Relaxed crystal structures

CuInSnS4 (P4122), relaxed in r2SCAN+rVV10:
{"group": "P4_122", "cell": {"a": 7.401, "c": 10.452}, "sites": [["In", "4a", 0, 0.2457, 0], ["Sn", "4b", 0.5, 0.2457, 0], ["Cu", "4c", 0.2548, 0.2548, 0.375], ["S", "8d", 0.9961, 0.2541, 0.2501], ["S", "8d", 0.5058, 0.254, 0.2459]]}
